Relaxed structures from a DFT study of Hf(OEt)4 adsorbed on amorphous SiO2 with 4.1 Si-CH3 per nm²

They can include metastable forms and reference structures, such as a clean host or a free molecule. Learned potentials proposed many of the starting structures, and made any amorphous part.

A slab (C20H68HfO112Si58), relaxed in r2SCAN+rVV10 with the first 68 atoms held:
259
Lattice="16.9037 0 0 -0.0083 17.1644 0 0 0 35" pbc="T T F"
H 10.616 1.342 5
H 2.16 9.924 5
H 2.668 0.668 5.221
H 15.612 7.37 5.189
H 7.798 8.538 5.236
H 11.116 9.251 5.221
H 7.156 15.953 5.189
H 16.245 17.12 5.236
O 8.445 7.943 5.618
O 16.893 16.526 5.618
O 2.127 1.013 5.933
O 10.575 9.595 5.933
O 16.772 5.327 6.092
O 8.316 13.909 6.092
H 2.018 3.974 6.212
H 10.465 12.556 6.212
Si 10.798 1.415 6.449
Si 15.903 6.655 6.436
Si 2.342 9.997 6.449
Si 7.447 15.237 6.436
O 12.301 2.023 6.744
Si 9.534 8.569 6.654
O 3.845 10.605 6.744
Si 1.078 17.151 6.654
H 5.013 0.811 6.884
H 13.46 9.393 6.884
Si 1.007 4.649 7.027
Si 9.455 13.231 7.027
O 9.667 2.399 7.086
O 14.518 6.223 7.147
O 2.218 8.501 7.092
O 1.211 10.981 7.086
O 6.062 14.805 7.147
O 10.665 17.083 7.092
O 10.306 7.273 7.21
O 1.85 15.855 7.21
O 16.693 7.598 7.481
O 8.237 16.18 7.481
O 14.925 2.126 7.704
O 6.469 10.708 7.704
O 0.374 0.865 7.784
O 1.732 5.891 7.81
O 8.822 9.447 7.784
O 10.179 14.474 7.81
O 10.386 4.781 7.875
O 1.93 13.363 7.875
Si 13.327 1.973 8
O 0.263 3.551 7.951
Si 1.32 7.47 7.968
Si 4.871 10.555 8
O 8.71 12.133 7.951
Si 9.767 16.052 7.968
Si 16.445 2.143 8.301
Si 9.608 3.451 8.312
Si 10.825 6.255 8.346
Si 7.989 10.725 8.301
Si 1.152 12.034 8.312
Si 2.369 14.837 8.346
O 13.062 0.506 8.647
O 4.606 9.089 8.647
O 8.096 3.811 8.835
O 16.543 12.393 8.835
O 12.956 3.131 9.101
O 4.5 11.713 9.101
O 10.351 2.717 9.562
O 1.894 11.3 9.562
O 10.039 6.651 9.685
O 1.583 15.233 9.685
Si 5.173 0.89 8.334
Si 13.619 9.468 8.337
O 6.309 2.009 8.476
O 14.752 10.589 8.484
O 12.414 6.215 8.659
Si 14.002 6.532 8.667
O 3.958 14.798 8.659
Si 5.544 15.119 8.663
O 14.179 8.098 8.987
O 5.72 16.684 8.986
O 3.841 1.293 9.171
O 12.284 9.864 9.174
O 1.289 7.886 9.528
O 9.742 16.469 9.528
Si 7.012 2.902 9.595
Si 15.457 11.486 9.597
O 14.892 5.78 9.812
O 6.437 14.368 9.803
O 16.48 1.979 9.902
O 8.009 10.567 9.903
Si 13.239 0.089 10.203
Si 4.782 8.667 10.202
O 5.855 3.765 10.339
O 14.301 12.351 10.341
O 6.22 8.008 10.441
O 14.68 16.612 10.426
O 7.921 1.976 10.582
O 2.097 2.534 10.59
O 16.369 10.566 10.588
O 10.534 11.111 10.586
Si 3.285 1.433 10.689
Si 13.147 2.978 10.711
O 3.578 7.734 10.713
Si 11.725 10.012 10.691
Si 4.678 11.559 10.712
O 12.031 16.315 10.716
O 0.113 4.356 10.825
O 8.553 12.944 10.814
Si 9.483 2.341 10.917
Si 0.537 2.775 10.939
Si 1.029 10.923 10.919
Si 8.976 11.364 10.934
Si 15.479 4.874 11.025
Si 2.007 8.06 10.962
Si 7.02 13.468 11.019
Si 10.459 16.645 10.963
O 13.132 1.424 11.093
O 14.61 3.523 11.062
Si 10.1 7.361 11.133
O 4.692 10.004 11.09
O 6.127 12.132 11.08
Si 1.66 15.937 11.132
O 11.231 8.543 11.216
O 2.785 17.124 11.203
O 8.69 8.084 11.365
O 0.247 16.643 11.388
O 10.185 1.005 11.511
O 1.725 9.584 11.509
O 4.442 2.041 11.69
O 12.126 3.685 11.744
O 12.881 10.629 11.687
O 3.627 12.229 11.744
Si 15.597 16.452 11.745
Si 5.214 3.484 11.81
Si 7.147 7.875 11.757
Si 13.655 12.07 11.81
O 9.379 3.657 11.852
O 0.932 12.227 11.875
O 1.482 7.032 12.07
O 9.931 15.619 12.072
O 10.272 6.191 12.246
O 6.905 6.341 12.209
O 1.866 14.748 12.22
O 15.33 14.913 12.166
O 0.349 2.164 12.411
O 4.197 4.584 12.446
O 8.779 10.775 12.413
O 12.638 13.171 12.445
O 15.34 5.468 12.534
O 6.898 14.076 12.523
O 6.51 3.665 12.798
O 14.952 12.251 12.799
O 15.283 0.438 12.859
Si 9.722 4.819 12.934
O 6.828 9.035 12.866
Si 1.276 13.413 12.928
H 1.924 4.197 13.171
H 10.354 12.786 13.213
H 0.268 4.642 13.285
Si 6.914 5.173 13.331
H 8.7 13.238 13.322
Si 15.357 13.767 13.307
Si 12.185 3.579 13.406
Si 3.725 12.129 13.405
Si 16.162 1.681 13.511
Si 7.688 10.293 13.51
Si 1.728 6.57 13.625
H 3.022 9.849 13.567
Si 10.17 15.169 13.631
H 11.463 1.297 13.688
H 13.216 1.336 13.711
C 1.224 4.799 13.75
H 4.766 9.894 13.718
O 15.299 3.023 13.847
O 4.811 13.232 13.839
C 9.658 13.402 13.781
O 16.873 13.725 13.83
O 10.803 4.225 13.947
O 13.291 4.623 13.931
Si 14.901 4.614 13.892
O 8.425 5.107 13.867
O 6.819 11.632 13.853
Si 6.42 13.226 13.87
H 4.012 15.822 13.879
C 12.326 1.864 14.04
Si 4.234 5.175 14.008
O 3.337 6.527 14.003
C 3.852 10.405 14.005
O 2.333 12.784 13.98
Si 12.684 13.773 14.002
O 11.779 15.118 14.006
H 2.693 16.984 13.979
O 5.777 5.59 14.397
O 14.228 14.201 14.375
H 8.304 16.553 14.416
H 16.756 7.927 14.453
H 9.856 0.208 14.635
H 1.388 8.776 14.6
C 3.321 16.311 14.58
C 0.903 7.805 14.72
C 9.342 16.409 14.719
H 3.12 3.093 14.825
H 1.203 4.415 14.768
H 9.178 8.853 14.812
H 9.639 13.041 14.808
H 0.609 0.129 14.863
H 16.812 11.124 14.918
H 11.535 11.729 14.877
C 0.063 1.059 15.04
C 8.513 9.69 15.036
H 4.759 0.68 15.103
H 12.302 1.883 15.132
H 3.746 10.394 15.09
C 3.785 3.855 15.23
C 12.265 12.453 15.234
O 2.511 15.349 15.196
H 6.621 15.148 15.328
C 6.887 14.093 15.421
H 0.76 1.793 15.452
H 4.706 3.364 15.549
C 15.412 5.44 15.453
H 14.98 6.442 15.481
H 9.102 10.479 15.508
H 13.188 11.917 15.468
H 16.478 5.521 15.632
C 4.097 17.124 15.601
H 7.93 14.028 15.713
H 16.211 0.852 15.802
H 0.964 7.535 15.776
H 7.774 9.34 15.76
H 9.359 16.116 15.77
H 15.606 10.419 16.005
C 16.539 10.987 15.966
H 3.317 4.276 16.123
H 11.896 12.884 16.167
H 15.595 12.919 16.179
H 6.269 13.674 16.217
H 4.711 16.47 16.225
H 3.423 0.505 16.258
H 14.966 4.873 16.274
Hf 2.416 13.825 16.422
H 0.416 10.399 16.452
O 3.829 12.49 16.517
H 5.599 11.478 16.619
O 0.674 13.049 16.636
C 16.386 12.329 16.66
C 4.704 11.664 17.232
H 4.229 10.686 17.395
H 1.184 16.856 17.522
H 16.079 12.176 17.704
O 2.715 14.726 18.098
H 5.584 13.235 18.427
C 1.131 16.491 18.55
C 5.099 12.267 18.567
H 0.303 15.782 18.617
C 2.435 15.814 18.932
H 3.263 16.535 18.872
H 5.787 11.604 19.096
H 0.929 0.172 19.209
H 4.217 12.429 19.188
H 2.389 15.463 19.971

A slab (C20H68HfO112Si58), relaxed in r2SCAN+rVV10 with the first 68 atoms held:
259
Lattice="16.9037 0 0 -0.0083 17.1644 0 0 0 35" pbc="T T F"
H 10.616 1.342 5
H 2.16 9.924 5
H 2.668 0.668 5.221
H 15.612 7.37 5.189
H 7.798 8.538 5.236
H 11.116 9.251 5.221
H 7.156 15.953 5.189
H 16.245 17.12 5.236
O 8.445 7.943 5.618
O 16.893 16.526 5.618
O 2.127 1.013 5.933
O 10.575 9.595 5.933
O 16.772 5.327 6.092
O 8.316 13.909 6.092
H 2.018 3.974 6.212
H 10.465 12.556 6.212
Si 10.798 1.415 6.449
Si 15.903 6.655 6.436
Si 2.342 9.997 6.449
Si 7.447 15.237 6.436
O 12.301 2.023 6.744
Si 9.534 8.569 6.654
O 3.845 10.605 6.744
Si 1.078 17.151 6.654
H 5.013 0.811 6.884
H 13.46 9.393 6.884
Si 1.007 4.649 7.027
Si 9.455 13.231 7.027
O 9.667 2.399 7.086
O 14.518 6.223 7.147
O 2.218 8.501 7.092
O 1.211 10.981 7.086
O 6.062 14.805 7.147
O 10.665 17.083 7.092
O 10.306 7.273 7.21
O 1.85 15.855 7.21
O 16.693 7.598 7.481
O 8.237 16.18 7.481
O 14.925 2.126 7.704
O 6.469 10.708 7.704
O 0.374 0.865 7.784
O 1.732 5.891 7.81
O 8.822 9.447 7.784
O 10.179 14.474 7.81
O 10.386 4.781 7.875
O 1.93 13.363 7.875
Si 13.327 1.973 8
O 0.263 3.551 7.951
Si 1.32 7.47 7.968
Si 4.871 10.555 8
O 8.71 12.133 7.951
Si 9.767 16.052 7.968
Si 16.445 2.143 8.301
Si 9.608 3.451 8.312
Si 10.825 6.255 8.346
Si 7.989 10.725 8.301
Si 1.152 12.034 8.312
Si 2.369 14.837 8.346
O 13.062 0.506 8.647
O 4.606 9.089 8.647
O 8.096 3.811 8.835
O 16.543 12.393 8.835
O 12.956 3.131 9.101
O 4.5 11.713 9.101
O 10.351 2.717 9.562
O 1.894 11.3 9.562
O 10.039 6.651 9.685
O 1.583 15.233 9.685
Si 5.171 0.887 8.337
Si 13.618 9.473 8.333
O 6.305 2.008 8.488
O 14.755 10.591 8.475
O 12.414 6.215 8.66
Si 14.001 6.536 8.666
O 3.958 14.798 8.659
Si 5.546 15.115 8.666
O 14.172 8.103 8.986
O 5.723 16.681 8.986
O 3.837 1.282 9.175
O 12.284 9.878 9.166
O 1.294 7.887 9.528
O 9.738 16.468 9.528
Si 7.011 2.906 9.6
Si 15.459 11.483 9.593
O 14.896 5.794 9.812
O 6.44 14.364 9.806
O 16.466 1.986 9.903
O 8.02 10.561 9.903
Si 13.24 0.082 10.201
Si 4.783 8.671 10.202
O 5.855 3.771 10.345
O 14.304 12.351 10.335
O 6.231 8.024 10.423
O 14.667 16.578 10.432
O 7.925 1.989 10.593
O 2.088 2.528 10.588
O 16.368 10.556 10.58
O 10.538 11.114 10.595
Si 3.279 1.429 10.692
Si 13.135 2.977 10.713
O 3.584 7.735 10.716
Si 11.729 10.017 10.684
Si 4.69 11.562 10.71
O 12.027 16.317 10.715
O 0.108 4.36 10.82
O 8.559 12.936 10.832
Si 9.489 2.342 10.922
Si 0.53 2.78 10.936
Si 1.025 10.923 10.916
Si 8.978 11.353 10.946
Si 15.479 4.888 11.028
Si 2.012 8.064 10.963
Si 7.023 13.461 11.023
Si 10.455 16.642 10.963
O 13.159 1.421 11.088
O 14.58 3.557 11.076
Si 10.114 7.36 11.129
O 4.681 10.008 11.092
O 6.15 12.113 11.061
Si 1.646 15.941 11.133
O 11.241 8.544 11.2
O 2.776 17.124 11.217
O 8.7 8.065 11.386
O 0.233 16.662 11.357
O 10.183 1.002 11.511
O 1.728 9.588 11.511
O 4.437 2.045 11.687
O 12.077 3.637 11.745
Si 7.147 7.87 11.742
O 12.887 10.628 11.681
O 3.666 12.268 11.742
Si 15.596 16.439 11.745
Si 5.21 3.486 11.815
Si 13.659 12.07 11.802
O 9.395 3.644 11.882
O 0.919 12.239 11.85
O 1.487 7.037 12.073
O 9.93 15.614 12.07
O 10.323 6.173 12.216
O 6.886 6.331 12.168
O 1.814 14.772 12.248
O 15.359 14.903 12.191
O 0.335 2.182 12.412
O 8.789 10.74 12.419
O 12.643 13.174 12.43
O 4.191 4.582 12.456
O 15.368 5.48 12.54
O 6.88 14.067 12.527
O 6.51 3.668 12.801
O 14.951 12.24 12.797
O 15.284 0.426 12.861
Si 9.739 4.839 12.925
O 6.816 9.022 12.852
Si 1.262 13.4 12.933
H 10.363 12.776 13.161
H 1.894 4.21 13.285
H 0.247 4.692 13.349
Si 6.915 5.184 13.308
H 13.002 7.274 13.325
H 8.706 13.211 13.293
Si 15.359 13.748 13.325
Si 12.184 3.551 13.408
Si 3.728 12.171 13.403
Si 16.142 1.685 13.5
Si 7.68 10.271 13.51
H 11.431 1.289 13.64
Si 1.734 6.609 13.637
Si 10.169 15.145 13.624
H 13.184 1.297 13.677
H 3.018 9.892 13.68
H 4.77 9.93 13.713
C 9.666 13.375 13.748
O 15.253 3.008 13.826
O 13.283 4.644 13.82
C 1.198 4.854 13.824
O 8.432 5.146 13.832
H 13.324 8.941 13.831
O 6.82 11.621 13.821
Si 14.888 4.61 13.877
H 10.901 8.484 13.915
O 2.342 12.804 13.947
O 4.824 13.23 13.921
Si 6.434 13.213 13.882
O 16.868 13.685 13.868
C 12.301 1.83 14.018
O 10.801 4.23 13.986
Si 4.241 5.194 14.009
O 3.345 6.545 14.003
C 3.878 10.457 14.039
Si 12.68 13.751 13.997
O 11.775 15.097 14.011
C 12.966 7.965 14.168
O 5.788 5.615 14.38
H 16.819 8.084 14.397
O 14.221 14.176 14.386
H 8.292 16.502 14.445
H 9.836 0.183 14.61
H 1.492 8.824 14.637
C 0.941 7.885 14.713
C 11.551 8.078 14.704
C 9.341 16.377 14.721
H 0.738 0.257 14.806
H 11.551 11.671 14.798
H 9.657 12.99 14.766
H 8.549 2.57 14.944
H 3.07 3.174 14.913
H 1.158 4.528 14.862
H 13.638 7.596 14.947
C 0.069 1.091 15.028
H 8.902 8.695 14.96
H 12.265 1.835 15.107
O 11.043 6.848 15.132
C 8.419 9.667 15.078
H 3.847 10.474 15.131
C 12.249 12.405 15.197
C 3.818 3.887 15.252
H 15.893 6.342 15.341
C 6.951 14.023 15.449
H 0.656 1.885 15.493
H 4.735 3.337 15.476
C 15.424 5.37 15.467
H 11.524 8.796 15.537
H 9.154 10.369 15.476
H 13.173 11.884 15.46
H 6.528 15.029 15.485
H 8.017 14.092 15.63
H 16.237 0.741 15.755
H 0.936 7.592 15.764
H 7.628 9.552 15.823
H 9.392 16.101 15.775
H 7.368 1.807 16.02
C 8.271 2.423 15.99
H 16.11 4.723 16.014
H 14.528 5.498 16.078
H 11.831 12.808 16.122
H 3.472 4.331 16.188
H 7.236 4.309 16.177
H 6.498 13.454 16.265
O 12.332 3.987 16.445
Hf 10.919 5.334 16.362
H 9.077 1.877 16.485
H 13.966 2.786 16.68
C 8.043 3.757 16.675
O 9.203 4.531 16.674
C 13.19 3.274 17.289
H 11.944 1.515 17.44
H 7.725 3.593 17.714
H 13.706 3.968 17.968
O 11.26 6.216 18.032
C 12.436 2.234 18.098
H 11.667 2.715 18.707
H 13.113 1.688 18.759
C 11.073 6.456 19.396
H 11.009 7.538 19.562
H 10.118 6.02 19.72
H 13.164 6.308 19.898
H 12.266 4.794 20.082
C 12.212 5.876 20.214
H 12.07 6.087 21.276

A slab (C20H68HfO112Si58), relaxed in r2SCAN+rVV10 with the first 68 atoms held:
259
Lattice="16.9037 0 0 -0.0083 17.1644 0 0 0 35" pbc="T T F"
H 10.616 1.342 5
H 2.16 9.924 5
H 2.668 0.668 5.221
H 15.612 7.37 5.189
H 7.798 8.538 5.236
H 11.116 9.251 5.221
H 7.156 15.953 5.189
H 16.245 17.12 5.236
O 8.445 7.943 5.618
O 16.893 16.526 5.618
O 2.127 1.013 5.933
O 10.575 9.595 5.933
O 16.772 5.327 6.092
O 8.316 13.909 6.092
H 2.018 3.974 6.212
H 10.465 12.556 6.212
Si 10.798 1.415 6.449
Si 15.903 6.655 6.436
Si 2.342 9.997 6.449
Si 7.447 15.237 6.436
O 12.301 2.023 6.744
Si 9.534 8.569 6.654
O 3.845 10.605 6.744
Si 1.078 17.151 6.654
H 5.013 0.811 6.884
H 13.46 9.393 6.884
Si 1.007 4.649 7.027
Si 9.455 13.231 7.027
O 9.667 2.399 7.086
O 14.518 6.223 7.147
O 2.218 8.501 7.092
O 1.211 10.981 7.086
O 6.062 14.805 7.147
O 10.665 17.083 7.092
O 10.306 7.273 7.21
O 1.85 15.855 7.21
O 16.693 7.598 7.481
O 8.237 16.18 7.481
O 14.925 2.126 7.704
O 6.469 10.708 7.704
O 0.374 0.865 7.784
O 1.732 5.891 7.81
O 8.822 9.447 7.784
O 10.179 14.474 7.81
O 10.386 4.781 7.875
O 1.93 13.363 7.875
Si 13.327 1.973 8
O 0.263 3.551 7.951
Si 1.32 7.47 7.968
Si 4.871 10.555 8
O 8.71 12.133 7.951
Si 9.767 16.052 7.968
Si 16.445 2.143 8.301
Si 9.608 3.451 8.312
Si 10.825 6.255 8.346
Si 7.989 10.725 8.301
Si 1.152 12.034 8.312
Si 2.369 14.837 8.346
O 13.062 0.506 8.647
O 4.606 9.089 8.647
O 8.096 3.811 8.835
O 16.543 12.393 8.835
O 12.956 3.131 9.101
O 4.5 11.713 9.101
O 10.351 2.717 9.562
O 1.894 11.3 9.562
O 10.039 6.651 9.685
O 1.583 15.233 9.685
Si 5.171 0.891 8.334
Si 13.618 9.468 8.336
O 6.306 2.01 8.477
O 14.75 10.591 8.481
O 12.414 6.216 8.659
Si 14.002 6.533 8.666
O 3.958 14.798 8.659
Si 5.544 15.119 8.663
O 14.179 8.099 8.986
O 5.719 16.685 8.985
O 3.838 1.292 9.172
O 12.283 9.864 9.174
O 1.291 7.887 9.528
O 9.742 16.466 9.53
Si 7.011 2.902 9.595
Si 15.457 11.485 9.596
O 14.893 5.781 9.81
O 6.438 14.369 9.802
O 16.48 1.978 9.902
O 8.009 10.567 9.903
Si 13.24 0.088 10.202
Si 4.784 8.665 10.201
O 5.855 3.768 10.339
O 14.301 12.35 10.342
O 6.222 8.005 10.44
O 14.681 16.61 10.429
O 7.921 1.975 10.581
O 2.095 2.536 10.592
O 16.369 10.561 10.583
O 10.535 11.109 10.59
Si 3.283 1.435 10.69
Si 13.146 2.979 10.711
O 3.58 7.734 10.714
Si 11.727 10.01 10.692
Si 4.68 11.557 10.711
O 12.033 16.315 10.715
O 0.112 4.356 10.828
O 8.554 12.943 10.811
Si 9.482 2.34 10.916
Si 0.535 2.775 10.941
Si 1.028 10.92 10.916
Si 8.977 11.364 10.935
Si 15.478 4.876 11.025
Si 2.008 8.061 10.963
Si 7.021 13.469 11.018
Si 10.461 16.644 10.964
O 13.134 1.424 11.092
O 14.608 3.526 11.062
Si 10.1 7.36 11.133
O 4.697 10.002 11.09
O 6.125 12.136 11.081
Si 1.66 15.938 11.132
O 11.232 8.541 11.216
O 2.78 17.127 11.207
O 8.69 8.084 11.367
O 0.242 16.63 11.399
O 10.184 1.005 11.51
O 1.728 9.585 11.511
O 4.441 2.043 11.688
O 12.123 3.684 11.744
O 12.886 10.625 11.686
O 3.622 12.218 11.743
Si 5.213 3.487 11.809
Si 7.147 7.875 11.757
Si 13.66 12.066 11.812
Si 15.591 16.449 11.753
O 9.377 3.656 11.852
O 0.925 12.23 11.863
O 1.483 7.035 12.073
O 9.939 15.619 12.077
O 10.271 6.189 12.246
O 6.904 6.343 12.212
O 1.879 14.745 12.213
O 15.309 14.916 12.184
O 0.347 2.162 12.414
O 4.195 4.587 12.443
O 8.776 10.777 12.414
O 15.337 5.474 12.532
O 12.643 13.16 12.457
O 6.902 14.078 12.522
O 6.508 3.666 12.797
O 14.962 12.247 12.795
O 15.278 0.442 12.861
Si 9.72 4.818 12.934
O 6.826 9.036 12.864
Si 1.276 13.414 12.912
H 1.919 4.2 13.169
H 10.353 12.782 13.212
H 0.263 4.644 13.288
Si 6.912 5.173 13.332
H 8.701 13.246 13.316
Si 15.356 13.761 13.316
Si 12.183 3.58 13.406
Si 3.731 12.131 13.402
Si 16.155 1.685 13.513
Si 7.684 10.295 13.511
Si 1.726 6.572 13.627
Si 10.18 15.165 13.635
H 11.462 1.301 13.693
H 13.216 1.337 13.71
H 3.003 9.867 13.678
H 4.756 9.89 13.704
O 15.293 3.03 13.84
C 1.22 4.802 13.751
O 4.811 13.24 13.826
C 9.658 13.402 13.78
O 16.881 13.738 13.822
O 10.8 4.223 13.947
O 13.286 4.63 13.927
Si 14.896 4.621 13.89
O 8.423 5.106 13.868
O 6.814 11.633 13.853
Si 6.421 13.23 13.868
C 12.327 1.867 14.041
Si 4.231 5.173 14.007
O 3.333 6.524 14.008
C 3.871 10.422 14.039
O 2.33 12.778 13.967
Si 12.685 13.758 14.017
O 11.788 15.108 14.014
H 3.84 15.666 13.992
H 2.588 16.902 14.084
O 5.773 5.589 14.398
H 16.751 7.926 14.45
O 14.232 14.172 14.398
H 8.318 16.555 14.422
H 1.381 8.775 14.625
H 9.873 0.202 14.651
C 0.896 7.802 14.726
C 3.169 16.189 14.687
C 9.355 16.404 14.728
H 3.111 3.09 14.816
H 1.202 4.417 14.769
H 9.175 8.854 14.812
H 9.634 13.037 14.805
H 0.552 0.119 14.902
H 16.858 11.126 14.943
H 11.521 11.717 14.872
C 8.509 9.691 15.037
C 0.039 1.072 15.054
H 12.307 1.887 15.134
H 3.843 10.444 15.129
H 4.681 0.475 15.238
C 3.786 3.842 15.22
C 12.247 12.438 15.241
H 6.63 15.149 15.33
O 2.296 15.27 15.288
H 0.76 1.792 15.449
C 6.885 14.092 15.421
H 4.709 3.342 15.521
C 15.407 5.444 15.452
H 14.982 6.449 15.48
H 9.098 10.48 15.508
H 13.164 11.898 15.49
H 16.472 5.516 15.636
H 7.925 14.014 15.722
C 3.98 16.947 15.722
H 16.18 0.91 15.819
H 0.945 7.518 15.779
H 7.77 9.341 15.76
H 15.63 12.089 15.77
H 9.368 16.105 15.777
C 16.57 11.538 15.923
H 3.334 4.256 16.125
H 11.865 12.868 16.17
H 6.253 13.677 16.21
H 14.954 4.879 16.271
H 4.559 16.25 16.335
H 3.334 0.353 16.386
O 0.647 12.412 16.384
Hf 2.141 13.643 16.376
H 15.577 9.722 16.541
O 3.793 12.636 16.555
C 16.341 10.41 16.911
H 5.515 11.586 16.862
H 0.361 9.849 17.066
C 4.594 11.855 17.401
H 1.174 16.905 17.544
H 4.078 10.913 17.632
H 16.018 10.809 17.874
O 1.972 14.425 18.129
H 5.468 13.512 18.473
C 1.065 16.607 18.588
C 4.933 12.584 18.687
H 0.06 16.204 18.725
H 3.113 15.981 18.831
C 2.104 15.558 18.94
H 1.183 0.327 19.22
H 4.02 12.84 19.227
H 5.561 11.962 19.329
H 1.993 15.256 19.99
